Relaxed surfaces of Zr2CoAl8 (P4/mmm)

Miller indices refer to the conventional cell with roughly a = 4.1 Å, c = 10.8 Å. A slab's termination, or an adsorbate's site, needn't be the most stable one. Unless it was free, the lattice is the bulk crystal's, which may come from another functional.

A (113) slab (40 Al, 5 Co and 10 Zr atoms), relaxed in r2SCAN:
55
Lattice="5.7826 0 0 2.8913 13.8165 0 0 0 24.6402" pbc="T T F"
Al 1.443 0.018 7.418
Al 4.34 0.018 7.418
Al 2.891 2.587 7.488
Al 1.451 5.07 7.648
Al 4.332 5.07 7.648
Zr 5.783 2.53 7.78
Al 5.783 7.605 7.781
Al 4.341 10.11 7.914
Al 7.224 10.11 7.914
Co 5.783 12.053 7.945
Zr 2.891 7.6 8.086
Al 4.323 12.046 9.714
Al 7.243 12.046 9.714
Al 5.783 0.733 9.905
Zr 2.891 0.777 9.962
Al 1.466 3.285 10.037
Al 4.316 3.285 10.037
Co 2.891 10.161 10.097
Al 2.891 5.76 10.188
Zr 5.783 5.762 10.279
Al 4.376 8.29 10.341
Al 7.189 8.29 10.341
Al 4.332 10.266 12.001
Al 7.233 10.266 12.001
Zr 2.891 12.761 12.175
Al 5.783 12.769 12.152
Al 1.446 1.463 12.32
Al 4.337 1.463 12.32
Co 5.783 8.371 12.32
Zr 2.891 3.982 12.466
Al 5.783 3.974 12.489
Al 1.45 6.476 12.64
Al 4.332 6.476 12.64
Al 4.376 8.452 14.299
Al 7.189 8.452 14.299
Zr 5.783 10.98 14.362
Co 2.891 6.581 14.544
Al 2.891 10.982 14.453
Al 4.316 13.457 14.603
Al 7.249 13.457 14.603
Zr 5.783 2.148 14.678
Al 2.891 2.193 14.736
Al 1.46 4.696 14.926
Al 4.323 4.696 14.926
Zr 2.891 9.142 16.555
Co 5.783 4.689 16.695
Al 1.442 6.632 16.726
Al 4.341 6.632 16.726
Zr 2.891 0.396 16.86
Al 5.783 9.137 16.859
Al 4.332 11.672 16.992
Al 7.233 11.672 16.992
Al 5.783 0.339 17.152
Al 1.449 2.908 17.222
Al 4.334 2.908 17.222

A (001) slab (8 Al, 1 Co and 2 Zr atoms), relaxed in r2SCAN with the first 4 atoms held:
11
Lattice="4.0889 0 0 0 4.0889 0 0 0 23.7264" pbc="T T F"
Al 2.044 0 10.068
Al 0 2.044 10.068
Zr 0 0 12.127
Al 2.044 2.044 12.096
Al 2.044 0 7.488
Al 0 2.044 7.488
Co 0 0 8.772
Al 2.044 0 14.187
Al 0 2.044 14.187
Zr 0 0 16.104
Al 2.044 2.044 16.279

A (112) slab (80 Al, 10 Co and 20 Zr atoms), relaxed in r2SCAN:
110
Lattice="11.5652 0 0 0 12.2105 0 0 0 27.7326" pbc="T T F"
Co 11.562 12.127 7.644
Al 1.436 10.279 8.056
Al 10.124 10.28 8.055
Al 4.405 10.177 8.173
Al 7.163 10.178 8.175
Al -0.001 7.838 8.287
Al 5.783 7.807 8.278
Al 1.445 5.343 8.624
Al 10.117 5.342 8.628
Al 4.322 5.354 8.613
Al 7.244 5.353 8.616
Zr 2.872 7.839 8.599
Zr 8.692 7.839 8.603
Al 2.898 2.912 8.88
Al 8.667 2.91 8.879
Zr 5.784 2.941 9.22
Zr 11.564 2.884 9.16
Al 1.489 0.437 9.3
Al 10.075 0.438 9.305
Al 4.383 0.471 9.275
Al 7.185 0.473 9.278
Co 2.957 10.873 9.987
Co 8.608 10.875 9.992
Al 1.423 9.043 10.654
Al 4.367 9.002 10.7
Al 7.202 9.002 10.703
Al 10.14 9.044 10.655
Al 2.89 6.499 11.008
Al 8.675 6.5 11.016
Zr 5.785 6.507 11.087
Zr 11.563 6.531 11.074
Al 1.452 4.043 11.285
Al 4.312 4.045 11.307
Al 7.255 4.044 11.312
Al 10.112 4.042 11.29
Al 5.784 1.543 11.624
Al 11.564 1.547 11.612
Zr 2.886 1.569 11.642
Zr 8.679 1.569 11.651
Al 1.462 11.297 11.876
Al 4.356 11.3 11.883
Al 7.213 11.3 11.89
Al 10.098 11.297 11.884
Co 5.787 9.474 12.603
Co 11.561 9.492 12.562
Al 4.348 7.646 13.275
Al 7.222 7.644 13.285
Al 1.436 7.658 13.256
Al 10.124 7.655 13.266
Al 0.002 5.168 13.57
Zr 2.889 5.175 13.553
Al 5.781 5.164 13.591
Zr 8.676 5.178 13.565
Al 1.441 2.684 13.854
Al 4.337 2.682 13.866
Al 7.233 2.68 13.879
Al 10.12 2.682 13.866
Al 2.893 0.201 14.142
Zr 5.785 0.189 14.18
Al 8.672 0.196 14.162
Zr 11.563 0.187 14.168
Al 1.451 9.931 14.448
Al 4.326 9.929 14.458
Al 7.238 9.917 14.476
Al 10.115 9.919 14.466
Co 2.887 8.101 15.13
Co 8.678 8.083 15.17
Al 1.461 6.275 15.842
Al 4.318 6.275 15.849
Al 10.141 6.278 15.849
Al 7.211 6.277 15.856
Al 2.89 3.821 16.109
Zr 5.788 3.795 16.091
Al 8.675 3.818 16.121
Zr 11.56 3.795 16.082
Al 1.419 1.32 16.421
Al 4.362 1.32 16.426
Al 7.222 1.321 16.448
Al 10.127 1.322 16.443
Zr 2.889 11.068 16.645
Zr 8.676 11.044 16.658
Al 5.784 11.075 16.725
Al 11.564 11.075 16.717
Al 1.472 8.573 17.03
Al 4.307 8.573 17.033
Al 7.251 8.532 17.079
Al 10.099 8.53 17.077
Co 0.066 6.7 17.74
Co 5.717 6.702 17.746
Al 7.185 4.927 18.432
Al 10.165 4.926 18.428
Zr 2.89 2.423 18.512
Al 1.489 4.892 18.454
Al 4.291 4.894 18.458
Zr 8.676 2.48 18.572
Al 0.007 2.455 18.853
Al 5.776 2.452 18.852
Al 1.429 0.011 19.117
Al 4.352 0.011 19.12
Al 7.229 0.021 19.109
Al 10.122 0.022 19.105
Zr 5.801 9.736 19.134
Zr 11.547 9.736 19.13
Al 8.675 9.736 19.446
Al 2.89 9.768 19.454
Al 1.511 7.397 19.558
Al 4.269 7.398 19.56
Al 7.238 7.296 19.677
Al 10.115 7.295 19.677
Co 8.677 5.448 20.088

A (100) slab (24 Al, 3 Co and 6 Zr atoms), relaxed in r2SCAN with the first 11 atoms held:
33
Lattice="4.0889 0 0 0 10.7544 0 0 0 25.2223" pbc="T T F"
Co 0 0 11.589
Al 2.044 1.284 11.589
Zr 0 3.343 11.589
Al 2.044 5.377 11.589
Zr 0 7.412 11.589
Al 2.044 9.47 11.589
Al 0 1.284 13.633
Al 2.044 3.312 13.633
Al 0 5.377 13.633
Al 2.044 7.442 13.633
Al 0 9.47 13.633
Al 2.044 1.31 7.396
Al 2.044 9.445 7.396
Al 2.044 5.377 7.457
Co 0 0 7.561
Zr 0 3.312 7.602
Zr 0 7.443 7.602
Al 0 1.28 9.53
Al 2.044 3.335 9.523
Al 0 5.377 9.526
Al 2.044 7.42 9.523
Al 0 9.474 9.53
Zr 0 3.352 15.624
Zr 0 7.402 15.624
Co 0 0 15.719
Al 2.044 1.305 15.73
Al 2.044 9.45 15.73
Al 2.044 5.377 15.766
Al 0 1.363 17.765
Al 2.044 3.273 17.793
Al 0 5.377 17.763
Al 2.044 7.482 17.793
Al 0 9.391 17.765
